Relaxed structures: NiGe on InAlAs2(110)

The contact is strained to fit the semiconductor's face, in one or more orientations, and the learned potential PET-MAD chose the terminations. DFT then relaxed each cell, with the semiconductor's middle held.

A periodic cell with two interfaces (Al24As53Ge50In28Ni60), relaxed in r2SCAN:
215
Lattice="0 5.9013 0 -16.6225 0 0 -4.6243 -2.6079 41.804" pbc="T T T"
Al -16.623 0 1.039
Al -12.467 0 1.039
Al -8.311 0 1.039
Al -4.156 0 1.039
As -14.545 1.348 1.039
As -10.389 1.348 1.039
As -6.233 1.348 1.039
As -2.078 1.348 1.039
In -14.545 2.951 3.117
In -10.389 2.951 3.117
In -6.233 2.951 3.117
In -2.078 2.951 3.117
As -16.623 4.554 3.117
As -12.467 4.554 3.117
As -8.311 4.554 3.117
As -4.156 4.554 3.117
Al -16.623 0 5.194
Al -12.467 0 5.194
Al -8.311 0 5.194
Al -4.156 0 5.194
As -14.545 1.348 5.194
As -10.389 1.348 5.194
As -6.233 1.348 5.194
As -2.078 1.348 5.194
In -6.22 3.021 7.211
As -12.45 4.488 7.214
As -8.323 4.549 7.249
In -10.379 2.919 7.287
In -2.048 2.928 7.307
In -14.577 2.952 7.291
As -16.638 4.572 7.316
As -4.125 4.552 7.26
Al -8.262 0.079 9.242
As -14.541 1.188 9.246
Al -12.452 -0.123 9.288
Al -4.214 0.066 9.274
As -6.236 1.493 9.301
As -10.39 1.328 9.369
As -2.095 1.328 9.405
Al -16.65 -0.107 9.513
As -12.598 4.545 11.448
As -8.101 -0.626 11.625
In -13.816 2.058 11.567
As -16.52 4.354 11.572
As -4.404 -0.622 11.675
In -9.841 2.388 11.729
In -2.638 2.374 11.761
In -6.253 2.451 11.787
Ni -6.278 -0.002 13.042
Ni -14.658 3.994 13.02
Ni -12.995 0.119 13.153
Ni -9.69 0.057 13.16
Ni -2.827 0.054 13.231
Ni -4.44 3.64 13.215
Ni -8.087 3.657 13.177
Ni -11.355 3.82 13.228
Ni -16.358 0.033 13.252
Ni -17.871 3.799 13.342
Ge -7.985 1.397 14.016
Ge -4.573 1.385 14.045
Ge -14.711 1.493 14.038
Ge -11.366 1.495 13.985
Ge -17.858 1.514 14.128
Ge -6.293 4.307 14.721
Ge -13.033 4.421 14.786
Ge -9.692 4.355 14.814
Ge -16.172 4.375 14.881
Ge -2.911 4.362 14.898
Ni -6.306 0.712 15.692
Ni -13.002 0.788 15.728
Ni -9.705 0.753 15.718
Ni -2.925 0.737 15.806
Ni -16.198 0.764 15.849
Ni -11.394 3.012 15.786
Ni -7.981 2.991 15.761
Ni -4.646 2.991 15.804
Ni -17.845 3.029 15.912
Ni -14.553 2.988 15.856
Ge -11.349 -0.584 16.814
Ge -8.015 -0.575 16.795
Ge -4.649 -0.577 16.837
Ge -17.864 -0.555 16.902
Ge -14.55 -0.594 16.914
Ge -6.343 2.348 17.408
Ge -9.696 2.361 17.398
Ge -12.932 2.312 17.498
Ge -16.178 2.362 17.537
Ge -2.949 2.373 17.467
Ni -6.355 0.079 18.442
Ni -9.722 0.078 18.468
Ni -2.949 0.09 18.475
Ni -17.865 3.687 18.539
Ni -11.328 3.718 18.54
Ni -8.052 3.695 18.47
Ni -4.656 3.68 18.485
Ni -16.18 0.079 18.55
Ni -12.902 0.061 18.568
Ni -14.514 3.705 18.613
Ge -8.044 1.41 19.48
Ge -4.665 1.384 19.494
Ge -17.872 1.397 19.557
Ge -14.533 1.427 19.635
Ge -11.3 1.454 19.597
Ge -6.375 4.334 20.087
Ge -2.942 4.332 20.114
Ge -16.184 4.374 20.226
Ge -9.691 4.396 20.171
Ge -12.908 4.395 20.296
Ni -6.393 0.724 21.104
Ni -2.944 0.719 21.121
Ni -4.668 3.036 21.12
Ni -16.191 0.754 21.249
Ni -9.667 0.76 21.22
Ni -17.846 3.032 21.214
Ni -8.071 3.017 21.171
Ni -12.907 0.76 21.33
Ni -14.549 3.029 21.33
Ni -11.274 3.024 21.313
Ge -4.669 -0.577 22.094
Ge -17.888 -0.602 22.225
Ge -8.02 -0.626 22.224
Ge -14.575 -0.599 22.417
Ge -11.261 -0.61 22.415
Ge -6.363 2.39 22.723
Ge -2.956 2.397 22.722
Ge -16.253 2.375 22.944
Ge -12.913 2.373 23.044
Ge -9.616 2.353 22.953
Ni -6.317 0.045 23.749
Ni -2.992 0.052 23.734
Ni -4.658 3.712 23.76
Ni -18.01 3.703 23.947
Ni -16.326 0.049 23.978
Ni -9.544 0.035 24.002
Ni -7.897 3.713 23.968
Ni -12.917 0.045 24.074
Ni -14.628 3.675 24.117
Ni -11.215 3.681 24.133
Ge -4.652 1.468 24.6
Ge -18.043 1.426 24.872
Ge -7.852 1.439 24.901
Ge -14.66 1.376 25.047
Ge -11.198 1.383 25.065
Ge -6.138 -1.43 25.573
Ge -3.141 -1.438 25.551
Ge -16.42 -1.55 25.725
Ge -12.934 -1.571 25.814
Ge -9.453 -1.548 25.768
Ni -6.054 0.784 26.293
Ni -3.216 0.779 26.266
Ni -4.64 2.906 26.42
Ni -16.496 0.737 26.548
Ni -12.938 0.734 26.625
Ni -9.382 0.736 26.583
Ni -18.225 3.004 26.571
Ni -7.651 3.002 26.612
Ni -14.722 2.992 26.736
Ni -11.158 2.993 26.757
In -18.358 -0.5 27.929
In -14.752 -0.477 27.983
In -11.136 -0.477 28.002
In -7.521 -0.499 27.961
As -3.211 2.098 28.131
As -16.576 2.37 28.112
As -9.31 2.37 28.143
As -6.042 2.1 28.161
As -12.945 2.379 28.164
Al -4.629 3.194 30.134
As -19.103 -1.332 30.321
As -6.776 -1.333 30.346
As -10.908 -1.251 30.493
As -14.973 -1.25 30.478
Al -17.009 3.252 30.455
Al -12.94 3.271 30.522
Al -8.87 3.253 30.475
As -4.623 1.963 32.333
In -19.184 0.337 32.355
In -6.688 0.344 32.366
In -15.011 0.358 32.522
In -10.868 0.361 32.53
As -17.091 1.907 32.498
As -8.785 1.905 32.51
As -12.941 1.921 32.551
As -19.189 -1.237 34.488
As -6.682 -1.238 34.492
Al -17.121 3.301 34.54
Al -8.751 3.304 34.545
Al -4.623 3.277 34.482
As -15.028 -1.278 34.556
As -10.848 -1.279 34.56
Al -12.938 3.312 34.571
In -19.169 0.343 36.61
In -15.013 0.343 36.61
In -10.858 0.343 36.61
In -6.702 0.343 36.61
As -17.091 1.946 36.61
As -12.936 1.946 36.61
As -8.78 1.946 36.61
As -4.624 1.946 36.61
As -19.169 -1.26 38.687
As -15.013 -1.26 38.687
As -10.858 -1.26 38.687
As -6.702 -1.26 38.687
Al -17.091 3.293 38.687
Al -12.936 3.293 38.687
Al -8.78 3.293 38.687
Al -4.624 3.293 38.687
In -19.169 0.343 40.765
In -15.013 0.343 40.765
In -10.858 0.343 40.765
In -6.702 0.343 40.765
As -17.091 1.946 40.765
As -12.936 1.946 40.765
As -8.78 1.946 40.765
As -4.624 1.946 40.765

A periodic cell with two interfaces (Al20As42Ge32In21Ni36), relaxed in r2SCAN:
151
Lattice="0 5.9013 0 -12.4669 0 0 4.9788 -0.3558 40.6846" pbc="T T T"
Al -8.311 0 1.039
Al -4.156 0 1.039
Al 0 0 1.039
As -10.389 1.348 1.039
As -6.233 1.348 1.039
As -2.078 1.348 1.039
In -10.389 2.951 3.117
In -6.233 2.951 3.117
In -2.078 2.951 3.117
As -8.311 4.554 3.117
As -4.156 4.554 3.117
As 0 4.554 3.117
Al -8.311 0 5.194
Al -4.156 0 5.194
Al 0 0 5.194
As -10.389 1.348 5.194
As -6.233 1.348 5.194
As -2.078 1.348 5.194
In -6.254 2.979 7.24
As -8.354 4.534 7.249
As -4.128 4.518 7.2
In -10.44 2.938 7.289
In -2.039 2.915 7.336
As -0.015 4.582 7.32
Al -4.111 0.047 9.191
As -6.266 1.283 9.24
Al -8.37 -0.019 9.316
As -10.427 1.337 9.37
Al -0.027 -0.038 9.48
As -2.06 1.389 9.498
As -4.143 4.441 11.076
In -6.305 3.035 11.151
In -10.483 2.944 11.447
As -8.392 4.569 11.405
In -2.046 2.938 11.731
As 0.005 4.616 11.655
Al -4.231 5.759 13.071
As -6.283 1.494 13.344
As -10.552 1.227 13.501
Al -8.326 -0.048 13.57
As -1.972 0.585 13.648
Ni 0.179 5.504 13.996
Ni -2.638 2.632 14.372
Ni -9.039 2.655 14.617
Ni -5.993 5.481 14.602
Ge -0.531 3.345 14.791
Ge -6.815 3.341 14.921
Ge -4.209 4.109 15.138
Ge -10.503 4.366 15.117
Ni -1.991 4.926 15.647
Ni -5.084 1.898 15.695
Ni 1.155 1.989 15.652
Ni -8.295 4.897 15.792
Ge -2.832 1.225 16.213
Ge -9.101 1.203 16.373
Ge -0.149 0.225 16.505
Ge -6.502 0.304 16.734
Ni -1.023 2.53 17.075
Ni -7.32 2.571 17.145
Ni -4.229 5.498 17.095
Ni 2.027 5.463 17.273
Ge -5.031 3.223 17.665
Ge 1.206 3.204 17.704
Ge -2.374 4.235 17.948
Ge -8.633 4.203 18.125
Ni -3.208 1.934 18.509
Ni -0.14 4.88 18.636
Ni -9.473 1.921 18.655
Ni -6.343 4.863 18.694
Ge -0.977 1.259 19.12
Ge -7.209 1.274 19.165
Ge -4.543 0.293 19.433
Ge 1.634 0.253 19.556
Ni 0.795 2.543 20.02
Ni -5.386 2.564 19.984
Ni -2.308 5.479 20.023
Ni -8.566 5.528 20.094
Ge -3.126 3.207 20.534
Ge -9.42 3.244 20.631
Ge -6.782 4.197 20.954
Ge -0.519 4.222 20.997
Ni -7.593 1.943 21.443
Ni -4.533 4.845 21.392
Ni -1.365 1.918 21.462
Ni 1.724 4.886 21.605
Ge -5.327 1.244 21.973
Ge 0.896 1.273 22.055
Ge -2.715 0.186 22.345
Ge -8.932 0.313 22.386
Ni -3.543 2.518 22.844
Ni 2.726 2.615 22.945
Ni -6.661 5.528 22.956
Ni -0.464 5.522 23.041
Ge -7.465 3.253 23.437
Ge -1.38 3.183 23.496
Ge -4.873 4.191 23.74
Ge 1.36 4.213 23.952
Ni 0.498 1.972 24.244
Ni -5.667 1.93 24.279
Ni -8.868 4.905 24.313
Ni -2.712 4.907 24.493
Ge -3.474 1.233 24.82
Ge 2.789 1.291 24.881
Ge -7.177 0.399 25.199
Ge -0.961 0.543 25.299
Ni -0.517 4.135 25.452
Ni 1.246 -0.103 25.67
Ni -7.82 2.61 25.674
Ni -4.977 5.569 25.656
In -5.301 2.439 26.856
As -3.303 4.293 26.891
As -7.207 4.484 26.921
In -1.232 2.486 27.221
In 2.745 2.436 27.322
As 0.904 4.265 27.364
As -5.382 1.034 29.131
Al -3.341 5.516 29.119
Al -7.443 5.557 29.193
As -1.288 0.979 29.329
As 2.914 0.927 29.406
Al 0.794 5.562 29.406
In -5.388 2.572 31.272
As -7.442 4.205 31.29
As -3.355 4.226 31.267
In -1.294 2.624 31.377
In 2.94 2.626 31.391
As 0.818 4.167 31.421
As -5.406 1.006 33.387
As -1.269 0.986 33.419
As 2.918 0.986 33.431
Al -7.467 5.539 33.397
Al -3.347 5.537 33.392
Al 0.824 5.562 33.443
In -5.41 2.595 35.49
In -1.255 2.595 35.49
In 2.901 2.595 35.49
As -7.488 4.198 35.49
As -3.333 4.198 35.49
As 0.823 4.198 35.49
As -5.41 0.992 37.568
As -1.255 0.992 37.568
As 2.901 0.992 37.568
Al -7.488 5.546 37.568
Al -3.333 5.546 37.568
Al 0.823 5.546 37.568
In -5.41 2.595 39.646
In -1.255 2.595 39.646
In 2.901 2.595 39.646
As -7.488 4.198 39.646
As -3.333 4.198 39.646
As 0.823 4.198 39.646

A periodic cell with two interfaces (Al18As37Ge40In19Ni48), relaxed in r2SCAN:
162
Lattice="4.1556 5.9013 0 -8.3112 5.9013 0 0.9361 -2.6454 41.1056" pbc="T T T"
Al 0 0 1.039
Al -4.156 5.901 1.039
Al 0 5.901 1.039
As -6.233 7.249 1.039
As -2.078 7.249 1.039
As 2.078 7.249 1.039
In -2.078 2.951 3.117
In 2.078 2.951 3.117
As -4.156 4.554 3.117
As 0 4.554 3.117
In -2.078 8.852 3.117
As -4.156 10.455 3.117
Al 0 0 5.194
As -2.078 1.348 5.194
Al -4.156 5.901 5.194
Al 0 5.901 5.194
As -6.233 7.249 5.194
As -2.078 7.249 5.194
As -4.084 10.41 7.187
In -2.111 2.98 7.258
In 2.095 2.991 7.255
As -0.016 4.538 7.283
As -4.172 4.591 7.333
In -2.025 8.806 7.308
Al 0.129 0.026 9.17
As -2.089 1.161 9.166
Al -0.055 5.773 9.443
Al -4.177 5.974 9.43
As -2.046 7.252 9.422
As -6.212 7.4 9.39
As -3.879 10.566 11.264
In -1.593 1.956 11.524
In 2.347 2.848 11.71
As -0.341 4.727 11.769
As -4.232 5.26 11.883
In -2.342 8.263 11.885
Ni -2.17 5.832 12.912
Ni -4.151 3.124 12.956
Ni -0.259 0.077 13.064
Ni -6.225 4.714 13.088
Ni 0.101 2.806 13.229
Ni 1.524 4.946 13.224
Ni -4.388 7.206 13.301
Ni -2.235 1.559 13.842
Ge -0.25 6.782 13.857
Ge 1.665 1.039 13.968
Ge -2.22 3.85 14.088
Ge -4.505 9.733 14.082
Ge -5.163 3.646 15.032
Ge -2.98 6.516 15.066
Ge 1.061 3.701 15.192
Ge -0.831 0.532 15.315
Ni -5.267 5.954 15.692
Ni -1.091 2.901 15.845
Ni 0.997 5.992 15.778
Ni -3.171 8.839 15.786
Ni -3.196 4.447 16.312
Ni -1.121 7.424 16.276
Ni 1.051 1.56 16.369
Ni 3.052 4.354 16.44
Ge -7.121 5.057 16.949
Ge -0.88 5.051 16.931
Ge -2.999 2.1 16.99
Ge -5.02 7.945 17.004
Ge -4.487 5.369 18.013
Ge -2.375 8.296 18.047
Ge -0.303 2.39 18.088
Ge 1.749 5.377 18.07
Ni -2.196 5.941 18.645
Ni -0.107 0.015 18.723
Ni -4.281 3.023 18.664
Ni 1.976 2.999 18.677
Ni -6.347 4.475 19.247
Ni -2.181 1.524 19.309
Ni -0.12 4.479 19.282
Ni -4.253 7.416 19.272
Ge 1.77 0.93 19.896
Ge -2.413 3.898 19.876
Ge 3.845 3.861 19.908
Ge -0.338 6.849 19.864
Ge -0.876 0.588 21.006
Ge 1.205 3.542 20.967
Ge -5.059 3.569 20.965
Ge -2.967 6.5 20.974
Ni -1.09 2.979 21.546
Ni 0.969 5.904 21.538
Ni -5.237 5.905 21.597
Ni -3.161 8.853 21.615
Ni -1.087 7.394 22.148
Ni 0.998 1.487 22.18
Ni -3.179 4.432 22.161
Ni 3.063 4.42 22.194
Ge -2.986 2.094 22.728
Ge -7.1 5.025 22.83
Ge -0.923 5.056 22.788
Ge -5.034 7.96 22.794
Ge -0.321 2.404 23.852
Ge -4.429 5.343 23.919
Ge 1.756 5.364 23.863
Ge -2.327 8.283 23.915
Ni -0.102 0.077 24.472
Ni -4.221 2.995 24.542
Ni 1.946 2.983 24.458
Ni -2.174 5.954 24.595
Ni -2.222 1.555 24.93
Ni -0.143 4.482 25.013
Ni -6.32 4.466 25.123
Ni -4.276 7.465 25.078
Ge 3.824 3.925 25.648
Ge 1.752 0.912 25.741
Ge -2.275 3.814 25.873
Ge -0.173 6.736 25.863
Ge -4.958 3.466 26.796
Ge 1.082 3.589 26.78
Ge -3.097 6.605 26.854
Ge -1.399 1.047 27.026
Ni -3.117 9.021 27.412
Ni -5.408 5.709 27.547
Ni 3.048 4.687 27.693
Ni 0.777 1.431 27.861
Ni -1.066 3.186 28.007
Ni -3.137 4.534 28.001
Ni 0.818 5.848 27.986
Ni -1.152 7.344 27.995
In 3.142 2.193 28.617
As 0.865 -0.705 28.807
Al -3.204 2.277 29.036
As -1.203 5.273 29.154
Al -2.141 8.828 29.618
As -4.655 4.797 29.686
Al 0.476 2.884 29.787
As 2.002 4.81 29.755
As -3.225 1.977 31.649
In -1.116 6.197 31.709
As -3.125 7.963 31.746
In -5.201 6.335 31.762
In -1.282 0.237 31.854
As 0.837 1.765 31.924
Al -3.228 3.246 33.783
As -1.155 4.606 33.804
As -5.257 4.665 33.806
Al 0.896 3.237 33.872
As 2.992 4.534 33.885
Al -3.169 9.209 33.854
In -1.142 0.305 35.911
As -3.22 1.908 35.911
As 0.936 1.908 35.911
In -5.297 6.207 35.911
In -1.142 6.207 35.911
As -3.22 7.81 35.911
Al -3.22 3.256 37.989
Al 0.936 3.256 37.989
As -5.297 4.604 37.989
As -1.142 4.604 37.989
As 3.014 4.604 37.989
Al -3.22 9.157 37.989
In -1.142 0.305 40.067
As -3.22 1.908 40.067
As 0.936 1.908 40.067
In -5.297 6.207 40.067
In -1.142 6.207 40.067
As -3.22 7.81 40.067

A periodic cell with two interfaces (Al18As37Ge32In18Ni40), relaxed in r2SCAN:
145
Lattice="4.1556 5.9013 0 -8.3112 5.9013 0 3.7517 -1.1481 38.0019" pbc="T T T"
Al -4.156 5.901 1.039
Al 0 5.901 1.039
Al 4.156 5.901 1.039
As -6.233 7.249 1.039
As -2.078 7.249 1.039
As 2.078 7.249 1.039
In -2.078 2.951 3.117
In 2.078 2.951 3.117
As -4.156 4.554 3.117
As 0 4.554 3.117
In -2.078 8.852 3.117
As -4.156 10.455 3.117
Al -4.156 5.901 5.194
Al 0 5.901 5.194
Al 4.156 5.901 5.194
As -6.233 7.249 5.194
As -2.078 7.249 5.194
As 2.078 7.249 5.194
In -2.133 2.993 7.21
As 0.004 4.468 7.183
In -2.041 8.91 7.24
As -4.18 10.387 7.222
In 2.065 2.85 7.377
As -4.157 4.661 7.377
Al -0.037 5.897 9.147
As 2.122 7.049 9.066
Al 4.257 5.743 9.324
As -2.002 7.367 9.339
Al -4.09 6.038 9.532
As 2.015 1.376 9.595
In -2.332 2.736 11.047
As -0.528 4.672 11.225
As -3.691 10.192 11.416
In -1.666 8.147 11.889
In 0.887 2.141 12.024
As -3.76 5.263 11.951
As 2.396 5.403 12.15
Ni -1.631 5.774 12.989
Ni 2.985 3.366 13.123
Ni -5.68 4.628 13.126
Ni 0.49 9.017 13.125
Ni 4.53 5.735 13.328
Ni 2.53 7.419 13.259
Ni 0.532 4.484 13.36
Ni -3.702 7.182 13.403
Ge 0.337 6.799 14.043
Ge -5.879 6.851 14.102
Ge -1.651 3.73 14.229
Ge -3.273 9.38 14.274
Ge 1.822 3.581 15.168
Ge -2.347 6.52 15.208
Ge 3.578 6.786 15.236
Ge -0.621 9.722 15.194
Ni -0.334 3.158 16.048
Ni 3.818 4.587 16.039
Ni -4.544 6.099 16.022
Ni 1.501 5.822 16.117
Ni -0.352 7.568 16.18
Ni 1.516 1.386 16.309
Ni -2.66 4.322 16.369
Ni -2.601 8.706 16.44
Ge 3.517 2.384 17.137
Ge -0.613 5.335 17.133
Ge 1.825 7.997 17.122
Ge -2.329 10.988 17.115
Ge 2.775 5.117 18.125
Ge 0.407 2.376 18.197
Ge -3.811 5.356 18.204
Ge -1.31 7.993 18.304
Ni 0.665 4.613 19.04
Ni 4.834 6.077 18.975
Ni -3.491 7.6 19.029
Ni 0.712 9.046 18.989
Ni 2.525 2.88 19.274
Ni -1.632 5.762 19.286
Ni 2.578 7.251 19.297
Ni -1.615 10.213 19.298
Ge -1.29 3.58 20.048
Ge 4.521 3.9 20.046
Ge 2.769 0.702 20.151
Ge 0.429 6.771 20.177
Ge -2.699 6.805 21.143
Ge -0.287 9.494 21.133
Ge 1.425 3.856 21.215
Ge 3.903 6.539 21.192
Ni -2.413 4.602 21.862
Ni -2.457 9.054 21.891
Ni 1.726 6.094 22.148
Ni 1.732 1.671 22.195
Ni -0.566 2.813 22.172
Ni 3.576 4.316 22.179
Ni -4.675 5.8 22.249
Ni -0.585 7.34 22.325
Ge 3.959 2.14 23.027
Ge 5.626 5.27 23.011
Ge 1.437 8.358 22.996
Ge -0.344 5.091 23.056
Ge -3.313 5.062 24.079
Ge -1.714 8.385 24.2
Ge 0.434 2.538 24.312
Ge 2.882 5.143 24.323
Ni 2.668 2.851 24.834
Ni 2.58 7.426 24.809
Ni -1.308 6.15 25.016
Ni 4.866 6.186 25.023
Ni -1.477 10.552 25.025
Ni 0.724 4.708 25.118
Ni 0.517 8.848 25.131
Ni -3.617 7.322 25.19
Al 4.633 3.841 25.945
Al -1.419 3.817 26
As 2.644 0.827 26.178
As 0.784 6.786 26.185
Al -4.252 4.409 26.92
As -2.551 6.2 26.959
As -0.496 3.297 28.414
In 1.804 1.95 28.487
As 3.842 3.663 28.485
In 1.637 7.484 28.652
In -2.537 7.877 28.951
As -0.34 9.215 29.027
As 1.69 0.329 30.635
Al -0.438 4.621 30.614
Al 3.818 4.786 30.695
As 1.652 5.971 30.76
As -2.459 6.06 30.801
Al -4.584 4.858 30.855
In 1.674 1.802 32.807
As -0.404 3.405 32.807
As 3.752 3.405 32.807
In -2.482 7.704 32.807
In 1.674 7.704 32.807
As -0.404 9.307 32.807
Al -4.56 4.753 34.885
Al -0.404 4.753 34.885
Al 3.752 4.753 34.885
As -2.482 6.101 34.885
As 1.674 6.101 34.885
As 5.83 6.101 34.885
In 1.674 1.802 36.963
As -0.404 3.405 36.963
As 3.752 3.405 36.963
In -2.482 7.704 36.963
In 1.674 7.704 36.963
As -0.404 9.307 36.963
